Relaxed structures: Pnma Ni2Si(001) on F-43m AlSb(110)

3 cells of Ni2Si(001) on 2 of AlSb(110), with [1-10] along [001]; the film is strained by +2.5% and −3.8% in the plane and +1.1% along its normal. The learned potential PET-MAD placed the film on the substrate, for up to three pairs of terminations. DFT then relaxed up to 6 Å on each side of the interface, with the rest of the substrate held and the rest of the film rigid, and the same atoms of each slab alone.

The interface (22 Al, 48 Ni, 22 Sb and 24 Si atoms), relaxed in r2SCAN+rVV10:
116
Lattice="0 6.1652 0 -8.7189 0 0 0 0 50.4" pbc="T T F"
Sb -6.543 1.735 6.918
Sb -2.184 1.735 6.918
Al -4.366 0.486 7.728
Al -0.007 0.486 7.728
Al -6.537 3.056 9.246
Al -2.177 3.056 9.246
Sb -8.717 4.606 9.384
Sb -4.357 4.606 9.384
Al -4.36 0.02 11.544
Al -0.001 0.02 11.544
Sb -6.538 1.57 11.498
Sb -2.178 1.57 11.498
Al -6.539 3.083 13.701
Al -2.18 3.083 13.701
Sb -4.359 4.624 13.701
Sb 0 4.624 13.701
Al -4.359 0 15.881
Al 0 0 15.881
Sb -6.539 1.541 15.881
Sb -2.18 1.541 15.881
Al -6.539 3.083 18.06
Al -2.18 3.083 18.06
Sb -4.359 4.624 18.06
Sb 0 4.624 18.06
Al -4.359 0 20.24
Al 0 0 20.24
Sb -6.539 1.541 20.24
Sb -2.18 1.541 20.24
Al -6.539 3.083 22.42
Al -2.18 3.083 22.42
Sb -4.359 4.624 22.42
Sb 0 4.624 22.42
Sb -2.163 1.5 24.54
Al -4.373 0.019 24.576
Sb -6.539 1.552 24.601
Al -8.693 6.164 24.608
Al -2.165 3.149 26.595
Al -6.549 3.122 26.746
Sb -4.356 4.631 26.729
Sb -0.002 4.658 26.815
Sb -2.438 1.785 28.847
Sb -7.003 1.614 28.963
Al -3.995 5.584 29.193
Al -8.376 5.436 29.362
Ni -6.059 5.89 30.349
Ni -0.467 1.352 30.353
Ni -3.084 3.62 30.447
Si -4.465 1.796 30.811
Si -7.091 3.944 30.82
Si -1.717 5.667 30.82
Ni -0.634 3.73 31.342
Ni -6.721 1.837 31.464
Ni -3.823 5.848 31.558
Ni -8.148 5.873 32.029
Ni -2.309 1.719 32.102
Ni -5.147 3.761 32.097
Si -0.091 1.803 32.661
Si -2.932 3.856 32.687
Si -5.949 5.852 32.676
Ni -4.604 1.549 33.104
Ni -7.457 3.684 33.094
Ni -1.66 5.708 33.106
Ni -7.003 1.246 33.947
Ni -1.15 3.344 33.936
Ni -4.108 5.335 33.978
Si -2.801 1.029 34.349
Si -5.678 3.097 34.346
Si -8.569 5.195 34.342
Ni -0.578 1.117 34.944
Ni -3.457 3.135 34.952
Ni -6.38 5.201 34.976
Ni -4.931 1.094 35.623
Ni -7.832 3.15 35.612
Ni -2.018 5.202 35.614
Si -7.129 1.057 36.234
Si -1.317 3.112 36.234
Si -4.223 5.167 36.234
Ni -2.634 1.264 36.611
Ni -5.54 3.32 36.611
Ni -8.446 5.375 36.611
Ni -0.224 1.586 37.491
Ni -3.131 3.641 37.491
Ni -6.037 5.696 37.491
Si -4.448 1.794 37.868
Si -7.354 3.849 37.868
Si -1.542 5.904 37.868
Ni -6.652 1.753 38.498
Ni -0.84 3.808 38.498
Ni -3.746 5.863 38.498
Ni -2.286 1.764 39.094
Ni -5.192 3.819 39.094
Ni -8.098 5.874 39.094
Si -0.1 1.773 39.799
Si -3.006 3.828 39.799
Si -5.912 5.883 39.799
Ni -4.576 1.609 40.123
Ni -7.482 3.664 40.123
Ni -1.67 5.719 40.123
Ni -6.969 1.308 41.002
Ni -1.157 3.363 41.002
Ni -4.063 5.418 41.002
Si -2.696 1.185 41.342
Si -5.603 3.24 41.342
Si -8.509 5.295 41.342
Ni -0.499 1.211 42.187
Ni -3.406 3.266 42.187
Ni -6.312 5.321 42.187
Ni -4.882 1.18 42.565
Ni -7.788 3.235 42.565
Ni -1.975 5.29 42.565
Si -7.063 1.177 43.324
Si -1.251 3.232 43.324
Si -4.157 5.287 43.324
Ni -2.606 1.316 43.522
Ni -5.512 3.371 43.522
Ni -8.418 5.426 43.522

The strained slab of Pnma Ni2Si(001) alone (48 Ni and 24 Si atoms), relaxed in r2SCAN+rVV10:
72
Lattice="0 6.1652 0 -8.7189 0 0 0 0 26.88" pbc="T T F"
Ni -0.25 1.553 6.951
Ni -3.156 3.608 6.951
Ni -6.063 5.663 6.951
Si -4.497 1.715 7.181
Si -7.403 3.77 7.181
Si -1.591 5.825 7.181
Ni -6.689 1.698 7.882
Ni -0.876 3.753 7.882
Ni -3.782 5.808 7.882
Ni -2.355 1.663 8.291
Ni -5.261 3.718 8.291
Ni -8.167 5.773 8.291
Si -0.128 1.729 9.129
Si -3.034 3.784 9.129
Si -5.941 5.839 9.129
Ni -4.579 1.598 9.496
Ni -7.486 3.653 9.496
Ni -1.673 5.708 9.496
Ni -6.984 1.281 10.345
Ni -1.171 3.336 10.345
Ni -4.077 5.391 10.345
Si -2.758 1.093 10.716
Si -5.664 3.148 10.716
Si -8.57 5.203 10.716
Ni -0.56 1.119 11.361
Ni -3.467 3.174 11.361
Ni -6.373 5.229 11.361
Ni -4.915 1.123 12.015
Ni -7.822 3.178 12.015
Ni -2.009 5.233 12.015
Si -7.115 1.09 12.625
Si -1.302 3.145 12.625
Si -4.209 5.2 12.625
Ni -2.619 1.297 13.001
Ni -5.525 3.352 13.001
Ni -8.432 5.407 13.001
Ni -0.21 1.619 13.881
Ni -3.116 3.674 13.881
Ni -6.023 5.729 13.881
Si -4.434 1.827 14.258
Si -7.34 3.882 14.258
Si -1.527 5.937 14.258
Ni -6.638 1.786 14.888
Ni -0.825 3.841 14.888
Ni -3.732 5.896 14.888
Ni -2.272 1.797 15.485
Ni -5.178 3.852 15.485
Ni -8.084 5.907 15.485
Si -0.086 1.806 16.19
Si -2.992 3.861 16.19
Si -5.898 5.916 16.19
Ni -4.562 1.642 16.513
Ni -7.468 3.697 16.513
Ni -1.655 5.752 16.513
Ni -6.955 1.341 17.392
Ni -1.142 3.396 17.392
Ni -4.049 5.451 17.392
Si -2.682 1.218 17.732
Si -5.588 3.273 17.732
Si -8.495 5.328 17.732
Ni -0.485 1.244 18.578
Ni -3.391 3.299 18.578
Ni -6.298 5.354 18.578
Ni -4.867 1.213 18.956
Ni -7.774 3.268 18.956
Ni -1.961 5.323 18.956
Si -7.049 1.209 19.714
Si -1.236 3.265 19.714
Si -4.143 5.32 19.714
Ni -2.591 1.349 19.912
Ni -5.497 3.404 19.912
Ni -8.404 5.459 19.912

The interface (22 Al, 48 Ni, 22 Sb and 24 Si atoms), relaxed in r2SCAN+rVV10:
116
Lattice="0 6.1652 0 -8.7189 0 0 0 0 50.4" pbc="T T F"
Sb -6.543 1.735 6.84
Sb -2.184 1.735 6.84
Al -4.366 0.486 7.65
Al -0.007 0.486 7.65
Al -6.537 3.056 9.168
Al -2.177 3.056 9.168
Sb -8.717 4.606 9.306
Sb -4.357 4.606 9.306
Sb -6.538 1.57 11.42
Sb -2.178 1.57 11.42
Al -4.36 0.02 11.466
Al -0.001 0.02 11.466
Al -6.539 3.083 13.623
Al -2.18 3.083 13.623
Sb -4.359 4.624 13.623
Sb 0 4.624 13.623
Al -4.359 0 15.803
Al 0 0 15.803
Sb -6.539 1.541 15.803
Sb -2.18 1.541 15.803
Al -6.539 3.083 17.982
Al -2.18 3.083 17.982
Sb -4.359 4.624 17.982
Sb 0 4.624 17.982
Al -4.359 0 20.162
Al 0 0 20.162
Sb -6.539 1.541 20.162
Sb -2.18 1.541 20.162
Al -6.539 3.083 22.342
Al -2.18 3.083 22.342
Sb -4.359 4.624 22.342
Sb 0 4.624 22.342
Sb -2.214 1.45 24.421
Al -8.659 0.058 24.479
Sb -6.485 1.589 24.554
Al -4.396 6.093 24.605
Al -2.307 3.242 26.33
Sb -0.028 4.599 26.557
Al -6.521 3.122 26.758
Sb -4.371 4.763 26.97
Sb -1.991 1.816 28.539
Sb -6.582 1.362 28.871
Al -0.339 5.758 28.921
Al -3.072 5.458 29.517
Ni -4.261 1.429 30.136
Ni -1.377 3.793 30.28
Si -7.834 3.474 30.6
Ni -7.367 5.649 30.562
Si -5.175 5.686 30.961
Si -2.302 1.857 31.148
Ni -6.592 1.729 31.325
Ni -3.729 3.832 31.289
Ni -1.013 6.043 31.311
Ni -0.361 2.266 32.137
Ni -6.151 4.059 32.13
Ni -3.331 0.092 32.177
Si -4.796 2.245 32.517
Si -7.896 0.381 32.594
Si -1.937 4.392 32.552
Ni -5.628 0.189 33.194
Ni -8.436 4.399 33.157
Ni -2.667 2.325 33.331
Ni -7.021 2.295 33.812
Ni -4.122 4.357 33.82
Ni -1.236 0.257 33.854
Si -6.331 4.388 34.424
Si -3.444 0.277 34.472
Si -0.494 2.347 34.454
Ni -7.643 0.078 34.839
Ni -4.744 2.136 34.833
Ni -1.816 4.196 34.838
Ni -2.307 1.8 35.732
Ni -8.117 3.86 35.707
Ni -5.236 5.904 35.712
Si -6.535 1.601 36.087
Si -3.629 3.656 36.087
Si -0.723 5.711 36.087
Ni -0.021 1.642 36.717
Ni -5.833 3.697 36.717
Ni -2.927 5.752 36.717
Ni -4.381 1.641 37.361
Ni -1.475 3.696 37.361
Ni -7.288 5.751 37.361
Si -2.176 1.601 37.991
Si -7.989 3.656 37.991
Si -5.083 5.711 37.991
Ni -6.672 1.809 38.367
Ni -3.765 3.864 38.367
Ni -0.859 5.919 38.367
Ni -3.257 0.052 39.24
Ni -0.351 2.107 39.24
Ni -6.164 4.162 39.24
Si -7.749 0.246 39.624
Si -4.843 2.301 39.624
Si -1.937 4.356 39.624
Ni -5.545 0.208 40.25
Ni -2.639 2.263 40.25
Ni -8.452 4.318 40.25
Ni -1.181 0.201 40.834
Ni -6.994 2.256 40.834
Ni -4.087 4.311 40.834
Si -3.404 0.263 41.511
Si -0.497 2.318 41.511
Si -6.31 4.373 41.511
Ni -7.598 0.031 41.918
Ni -4.692 2.086 41.918
Ni -1.786 4.141 41.918
Ni -2.321 1.813 42.767
Ni -8.133 3.868 42.767
Ni -5.227 5.923 42.767
Si -6.546 1.624 43.152
Si -3.639 3.679 43.152
Si -0.733 5.734 43.152
Ni -8.718 1.612 43.582
Ni -5.812 3.668 43.582
Ni -2.905 5.723 43.582

The strained slab of Pnma Ni2Si(001) alone (48 Ni and 24 Si atoms), relaxed in r2SCAN+rVV10:
72
Lattice="0 6.1652 0 -8.7189 0 0 0 0 26.88" pbc="T T F"
Ni -7.349 5.8 6.835
Ni -4.154 1.891 7.039
Ni -1.698 3.563 7.087
Si -2.01 1.404 7.212
Si -8.152 3.748 7.326
Si -5.215 6.077 7.368
Ni -6.663 1.911 7.745
Ni -3.974 4.163 7.787
Ni -0.848 5.801 7.786
Ni -3.275 0.15 8.619
Ni -0.306 2.049 8.596
Ni -6.278 4.311 8.562
Si -7.714 0.257 8.972
Si -4.925 2.508 9.036
Si -2.092 4.471 9.073
Ni -2.663 2.336 9.591
Ni -5.543 0.319 9.704
Ni -8.533 4.331 9.667
Ni -1.222 0.269 10.269
Ni -7.026 2.345 10.282
Ni -4.153 4.407 10.336
Si -3.428 0.346 10.905
Si -0.531 2.373 10.879
Si -6.38 4.471 10.864
Ni -7.67 0.147 11.279
Ni -4.742 2.186 11.288
Ni -1.838 4.227 11.301
Ni -2.331 1.862 12.152
Ni -8.148 3.912 12.161
Ni -5.25 5.969 12.171
Si -6.556 1.658 12.541
Si -3.649 3.713 12.541
Si -0.743 5.769 12.541
Ni -0.041 1.699 13.171
Ni -5.854 3.754 13.171
Ni -2.947 5.809 13.171
Ni -4.402 1.698 13.814
Ni -1.495 3.753 13.814
Ni -7.308 5.808 13.814
Si -2.197 1.658 14.444
Si -8.009 3.713 14.444
Si -5.103 5.768 14.444
Ni -6.692 1.866 14.821
Ni -3.786 3.921 14.821
Ni -0.879 5.976 14.821
Ni -3.278 0.109 15.693
Ni -0.371 2.164 15.693
Ni -6.184 4.219 15.693
Si -7.769 0.303 16.078
Si -4.863 2.358 16.078
Si -1.957 4.413 16.078
Ni -5.566 0.266 16.704
Ni -2.659 2.321 16.704
Ni -8.472 4.376 16.704
Ni -1.201 0.258 17.287
Ni -7.014 2.313 17.287
Ni -4.107 4.368 17.287
Si -3.424 0.32 17.964
Si -0.518 2.375 17.964
Si -6.33 4.43 17.964
Ni -7.618 0.088 18.371
Ni -4.712 2.143 18.371
Ni -1.806 4.198 18.371
Ni -2.341 1.87 19.22
Ni -8.153 3.925 19.22
Ni -5.247 5.981 19.22
Si -6.566 1.681 19.605
Si -3.659 3.736 19.605
Si -0.753 5.791 19.605
Ni -0.019 1.67 20.035
Ni -5.832 3.725 20.035
Ni -2.925 5.78 20.035

The interface (22 Al, 48 Ni, 22 Sb and 24 Si atoms), relaxed in r2SCAN+rVV10:
116
Lattice="0 6.1652 0 -8.7189 0 0 0 0 50.4" pbc="T T F"
Sb -6.543 1.735 6.861
Sb -2.184 1.735 6.861
Al -4.366 0.486 7.671
Al -0.007 0.486 7.671
Al -6.537 3.056 9.189
Al -2.177 3.056 9.189
Sb -8.717 4.606 9.328
Sb -4.357 4.606 9.328
Sb -6.538 1.57 11.442
Sb -2.178 1.57 11.442
Al -4.36 0.02 11.487
Al -0.001 0.02 11.487
Al -6.539 3.083 13.644
Al -2.18 3.083 13.644
Sb -4.359 4.624 13.644
Sb 0 4.624 13.644
Al -4.359 0 15.824
Al 0 0 15.824
Sb -6.539 1.541 15.824
Sb -2.18 1.541 15.824
Al -6.539 3.083 18.004
Al -2.18 3.083 18.004
Sb -4.359 4.624 18.004
Sb 0 4.624 18.004
Al -4.359 0 20.183
Al 0 0 20.183
Sb -6.539 1.541 20.183
Sb -2.18 1.541 20.183
Al -6.539 3.083 22.363
Al -2.18 3.083 22.363
Sb -4.359 4.624 22.363
Sb 0 4.624 22.363
Al -8.713 0.019 24.516
Al -4.35 0.036 24.521
Sb -6.534 1.542 24.527
Sb -2.167 1.542 24.511
Al -2.209 3.125 26.632
Al -6.547 3.189 26.603
Sb -4.362 4.672 26.701
Sb -0.033 4.663 26.685
Sb -6.765 1.692 28.854
Sb -2.42 1.686 28.88
Al -8.277 5.656 29.104
Al -3.994 5.305 29.26
Si -4.632 1.452 30.472
Si -7.568 3.726 30.475
Si -1.688 5.269 30.501
Ni -0.52 1.2 30.593
Ni -6.109 5.622 30.631
Ni -3.226 3.369 30.683
Ni -6.692 1.855 31.498
Ni -3.741 5.774 31.605
Ni -0.803 3.583 31.661
Si -5.119 3.953 31.934
Si -2.163 1.822 32.076
Si -7.91 6.112 32.052
Ni -4.364 1.887 32.664
Ni -7.279 3.974 32.721
Ni -1.419 5.922 32.669
Ni -2.896 3.903 33.236
Ni -0.001 1.821 33.308
Ni -5.811 6 33.267
Si -6.506 1.932 33.859
Si -0.7 3.934 33.926
Si -3.611 5.995 33.913
Ni -2.302 1.697 34.327
Ni -5.181 3.784 34.273
Ni -8.103 5.802 34.318
Ni -4.719 1.379 35.153
Ni -7.598 3.428 35.174
Ni -1.801 5.479 35.163
Si -3.398 3.238 35.544
Si -6.288 5.292 35.541
Si -0.486 1.169 35.558
Ni -6.998 1.215 36.173
Ni -1.185 3.27 36.173
Ni -4.091 5.325 36.173
Ni -2.638 1.215 36.815
Ni -5.545 3.27 36.815
Ni -8.451 5.325 36.815
Si -4.844 1.173 37.447
Si -7.75 3.228 37.447
Si -1.937 5.284 37.447
Ni -0.348 1.381 37.823
Ni -3.254 3.436 37.823
Ni -6.161 5.491 37.823
Ni -6.675 1.672 38.688
Ni -0.863 3.727 38.688
Ni -3.769 5.782 38.688
Si -2.182 1.867 39.065
Si -5.089 3.922 39.065
Si -7.995 5.977 39.065
Ni -4.394 1.82 39.704
Ni -7.301 3.875 39.704
Ni -1.488 5.93 39.704
Ni -0.032 1.822 40.326
Ni -2.938 3.877 40.326
Ni -5.844 5.932 40.326
Si -6.538 1.87 40.96
Si -0.726 3.925 40.96
Si -3.632 5.98 40.96
Ni -2.324 1.663 41.303
Ni -5.231 3.718 41.303
Ni -8.137 5.773 41.303
Ni -4.745 1.325 42.222
Ni -7.651 3.38 42.222
Ni -1.839 5.435 42.222
Si -0.547 1.098 42.802
Si -3.453 3.153 42.802
Si -6.359 5.208 42.802
Ni -7.04 1.163 43.066
Ni -1.228 3.218 43.066
Ni -4.134 5.273 43.066
Ni -2.709 1.121 43.594
Ni -5.616 3.176 43.594
Ni -8.522 5.231 43.594

The strained slab of Pnma Ni2Si(001) alone (48 Ni and 24 Si atoms), relaxed in r2SCAN+rVV10:
72
Lattice="0 6.1652 0 -8.7189 0 0 0 0 26.88" pbc="T T F"
Si -4.661 1.462 6.857
Si -7.568 3.516 6.857
Si -1.756 5.571 6.857
Ni -0.319 1.442 7.179
Ni -3.226 3.498 7.179
Ni -6.132 5.552 7.18
Ni -6.631 1.761 7.986
Ni -0.819 3.816 7.986
Ni -3.725 5.871 7.986
Si -2.15 1.937 8.33
Si -5.056 3.992 8.331
Si -7.962 6.047 8.331
Ni -4.326 1.939 9.083
Ni -7.232 3.994 9.083
Ni -1.42 6.049 9.083
Ni -8.678 1.951 9.673
Ni -2.866 4.006 9.673
Ni -5.772 6.061 9.673
Si -6.472 1.989 10.284
Si -0.66 4.043 10.284
Si -3.566 6.099 10.284
Ni -2.247 1.798 10.651
Ni -5.153 3.853 10.651
Ni -8.06 5.908 10.652
Ni -4.668 1.46 11.556
Ni -7.574 3.515 11.556
Ni -1.761 5.57 11.556
Si -0.454 1.251 11.924
Si -3.361 3.306 11.924
Si -6.267 5.361 11.924
Ni -6.966 1.292 12.551
Ni -1.153 3.348 12.551
Ni -4.06 5.403 12.551
Ni -2.607 1.292 13.194
Ni -5.513 3.347 13.194
Ni -8.419 5.402 13.194
Si -4.812 1.251 13.825
Si -7.718 3.306 13.825
Si -1.906 5.361 13.825
Ni -0.316 1.459 14.201
Ni -3.223 3.514 14.201
Ni -6.129 5.569 14.201
Ni -6.643 1.749 15.066
Ni -0.831 3.804 15.066
Ni -3.737 5.859 15.066
Si -2.151 1.945 15.443
Si -5.057 4 15.443
Si -7.963 6.055 15.443
Ni -4.363 1.897 16.082
Ni -7.269 3.952 16.082
Ni -1.456 6.007 16.082
Ni 0 1.9 16.704
Ni -2.906 3.955 16.704
Ni -5.812 6.01 16.704
Si -6.507 1.947 17.338
Si -0.694 4.003 17.338
Si -3.6 6.058 17.338
Ni -2.292 1.741 17.681
Ni -5.199 3.796 17.681
Ni -8.105 5.851 17.681
Ni -4.713 1.402 18.6
Ni -7.619 3.458 18.6
Ni -1.807 5.512 18.6
Si -0.515 1.175 19.18
Si -3.421 3.23 19.18
Si -6.327 5.285 19.18
Ni -7.008 1.241 19.444
Ni -1.196 3.296 19.444
Ni -4.102 5.351 19.444
Ni -2.678 1.199 19.972
Ni -5.584 3.254 19.972
Ni -8.49 5.309 19.972
